Relaxed structures: Pnma InSbS3(001) on C2/c Al2Ge2O7(100)

2 cells of InSbS3(001) on 1 of Al2Ge2O7(100), with [010] along [010]; the film is strained by +4.2% and +0.9% in the plane and −2.4% along its normal. The learned potential PET-MAD placed the film on the substrate, for up to three pairs of terminations. DFT then relaxed up to 6 Å on each side of the interface, with the rest of the substrate held and the rest of the film rigid, and the same atoms of each slab alone.

The interface (24 Al, 24 Ge, 12 In, 84 O, 36 S and 12 Sb atoms), relaxed in r2SCAN+rVV10:
192
Lattice="7.7249 0 0 0 9.7034 0 0 0 56" pbc="T T F"
O 3.325 2.94 7.477
O 4.401 7.789 7.478
O 5.543 0.933 7.557
O 2.178 5.785 7.56
Ge 2.691 4.302 8.292
Ge 5.03 9.153 8.29
Al 4.298 1.856 8.37
Al 3.426 6.707 8.372
O 3.518 0.296 8.963
O 4.203 5.147 8.966
O 1.554 3.769 9.517
O 6.169 8.629 9.517
O 4.473 2.219 10.148
O 3.253 7.072 10.149
Al 3.287 0.669 10.721
Al 4.438 5.521 10.722
O 7.193 1.774 10.899
O 5.97 4.431 10.943
O 0.532 6.625 10.896
O 1.756 9.282 10.941
Ge 5.795 2.696 11.233
Ge 1.964 3.609 11.211
Ge 1.93 7.547 11.233
Ge 5.761 8.462 11.211
O 2.126 1.864 11.481
O 5.6 6.717 11.478
O 3.289 4.601 11.649
O 4.436 9.453 11.649
Al 0.595 0.73 11.72
Al 7.132 5.582 11.721
O 0.609 4.174 12.188
O 7.117 9.025 12.189
O 5.168 2.525 12.852
O 2.555 7.378 12.852
O 0.629 0.855 13.532
O 7.096 5.707 13.532
Al 0.591 4.33 14.01
Al 7.134 9.182 14.01
O 2.106 3.191 14.249
O 5.619 8.042 14.249
O 3.336 0.558 14.254
O 4.389 5.409 14.254
Ge 5.785 2.362 14.478
Ge 1.94 7.213 14.478
Ge 1.922 1.458 14.577
Ge 5.803 6.31 14.577
O 5.969 0.629 14.806
O 7.198 3.262 14.801
O 1.756 5.481 14.806
O 0.527 8.114 14.801
Al 3.271 4.342 15.044
Al 4.454 9.193 15.044
O 4.492 2.965 15.523
O 3.233 7.816 15.523
O 1.285 1.291 16.192
O 6.44 6.142 16.192
O 3.233 4.468 16.862
O 4.492 9.32 16.862
Al 4.454 3.091 17.34
Al 3.271 7.943 17.34
O 5.969 1.952 17.579
O 0.527 4.171 17.584
O 1.756 6.804 17.579
O 7.198 9.022 17.584
Ge 1.922 1.123 17.808
Ge 5.803 5.975 17.808
Ge 5.785 0.219 17.906
Ge 1.94 5.071 17.906
O 3.336 2.024 18.131
O 5.619 4.242 18.135
O 4.389 6.875 18.131
O 2.106 9.094 18.135
Al 7.134 3.103 18.374
Al 0.591 7.955 18.374
O 0.629 1.726 18.852
O 7.096 6.578 18.852
O 5.147 0.052 19.522
O 2.578 4.904 19.522
O 7.096 3.229 20.192
O 0.629 8.081 20.192
Al 0.591 1.853 20.67
Al 7.134 6.704 20.67
O 2.106 0.713 20.909
O 4.389 2.932 20.913
O 5.619 5.565 20.909
O 3.336 7.783 20.913
Ge 1.94 4.736 21.138
Ge 5.785 9.588 21.138
Ge 5.803 3.832 21.236
Ge 1.922 8.684 21.236
O 7.198 0.785 21.46
O 1.756 3.004 21.465
O 0.527 5.636 21.46
O 5.969 7.855 21.465
Al 3.271 1.864 21.704
Al 4.454 6.716 21.704
O 4.488 0.476 22.181
O 3.236 5.325 22.184
O 6.43 3.673 22.858
O 1.304 8.522 22.86
O 3.26 2.022 23.521
O 4.464 6.874 23.512
Al 4.457 0.618 23.996
O 0.573 1.607 24.041
Al 3.275 5.462 24.001
O 7.159 6.456 24.05
O 5.987 9.181 24.245
O 1.749 4.329 24.267
Ge 1.904 2.578 24.507
Ge 5.814 3.508 24.483
Ge 5.822 7.43 24.49
Ge 1.935 8.352 24.477
O 5.627 1.771 24.763
O 4.412 4.421 24.812
O 2.108 6.619 24.775
O 3.329 9.275 24.814
Al 7.158 0.686 24.973
Al 0.57 5.54 24.999
O 0.605 8.838 25.549
O 7.147 3.983 25.561
O 5.324 7.188 26.145
O 2.352 2.329 26.18
O 7.409 1.09 26.721
O 0.291 5.967 26.741
Al 7.337 4.365 27.348
Al 0.388 9.206 27.312
Ge 1.207 1.887 27.435
Ge 6.438 6.732 27.419
O 6.016 5.202 28.115
O 6.986 8.204 28.121
O 1.632 0.374 28.193
O 0.63 3.294 28.205
S 1.022 6.862 30.248
S 4.814 6.956 30.213
Sb 6.795 8.336 31.113
Sb 2.913 8.402 31.165
S 2.922 3.774 31.297
S 6.768 3.77 31.305
In 0.985 5.177 32.23
In 4.847 5.201 32.219
S 0.982 0.569 32.669
S 4.844 0.55 32.655
S 6.77 7.027 33.178
S 2.938 7.06 33.205
In 2.919 2.394 33.438
In 6.776 2.405 33.454
S 0.99 3.817 34.416
S 4.84 3.815 34.415
Sb 4.843 9.036 34.867
Sb 0.984 9.054 34.882
S 2.915 0.873 35.612
S 6.778 0.873 35.612
S 2.904 5.73 36.7
S 6.767 5.73 36.7
Sb 0.973 4.211 37.469
Sb 4.836 4.211 37.469
S 0.982 8.676 37.883
S 4.844 8.676 37.883
In 2.911 7.244 38.861
In 6.773 7.244 38.861
S 2.912 2.326 39.146
S 6.774 2.326 39.146
S 0.978 5.452 39.679
S 4.84 5.452 39.679
In 0.979 0.516 39.949
In 4.841 0.516 39.949
S 2.909 8.794 40.927
S 6.771 8.794 40.927
Sb 2.908 3.568 41.352
Sb 6.771 3.568 41.352
S 0.976 2.04 42.102
S 4.839 2.04 42.102
S 0.978 6.9 43.228
S 4.84 6.9 43.228
Sb 2.911 8.432 43.962
Sb 6.773 8.432 43.962
S 2.91 3.954 44.388
S 6.773 3.954 44.388
In 0.979 5.365 45.376
In 4.842 5.365 45.376
S 0.978 0.684 45.605
S 4.84 0.684 45.605
S 2.91 7.212 46.16
S 6.772 7.212 46.16
In 2.909 2.563 46.57
In 6.772 2.563 46.57
S 0.978 3.969 47.497
S 4.84 3.969 47.497
Sb 0.982 9.103 47.683
Sb 4.845 9.103 47.683
S 2.911 0.866 48.581
S 6.773 0.866 48.581

The strained slab of Pnma InSbS3(001) alone (12 In, 36 S and 12 Sb atoms), relaxed in r2SCAN+rVV10:
60
Lattice="7.7249 0 0 0 9.7034 0 0 0 32" pbc="T T F"
S 0.976 6.842 6.795
S 4.839 6.842 6.796
Sb 2.908 8.286 7.716
Sb 6.77 8.286 7.716
S 2.907 3.736 7.901
S 6.769 3.736 7.9
In 0.976 5.145 8.824
In 4.838 5.145 8.824
S 0.975 0.512 9.251
S 4.838 0.512 9.25
S 2.908 6.992 9.782
S 6.77 6.993 9.782
In 2.907 2.346 10.033
In 6.769 2.346 10.033
S 0.975 3.76 11.009
S 4.837 3.761 11.009
Sb 0.976 8.996 11.46
Sb 4.838 8.996 11.46
S 2.907 0.818 12.197
S 6.769 0.818 12.197
S 2.896 5.674 13.285
S 6.758 5.674 13.285
Sb 0.965 4.156 14.054
Sb 4.827 4.156 14.054
S 0.973 8.621 14.468
S 4.836 8.621 14.468
In 2.902 7.188 15.446
In 6.765 7.188 15.446
S 2.903 2.27 15.73
S 6.766 2.27 15.73
S 0.97 5.396 16.264
S 4.832 5.396 16.264
In 0.97 0.461 16.533
In 4.833 0.461 16.533
S 2.901 8.738 17.512
S 6.763 8.738 17.512
Sb 2.9 3.513 17.937
Sb 6.762 3.513 17.937
S 0.968 1.984 18.687
S 4.83 1.984 18.687
S 0.97 6.844 19.812
S 4.832 6.844 19.812
Sb 2.902 8.377 20.547
Sb 6.765 8.377 20.547
S 2.902 3.899 20.973
S 6.764 3.899 20.973
In 0.971 5.309 21.96
In 4.833 5.309 21.96
S 0.969 0.629 22.189
S 4.832 0.629 22.189
S 2.901 7.157 22.745
S 6.764 7.157 22.745
In 2.901 2.508 23.154
In 6.763 2.508 23.154
S 0.97 3.914 24.081
S 4.832 3.914 24.081
Sb 0.974 9.047 24.268
Sb 4.836 9.047 24.268
S 2.902 0.81 25.166
S 6.765 0.81 25.166
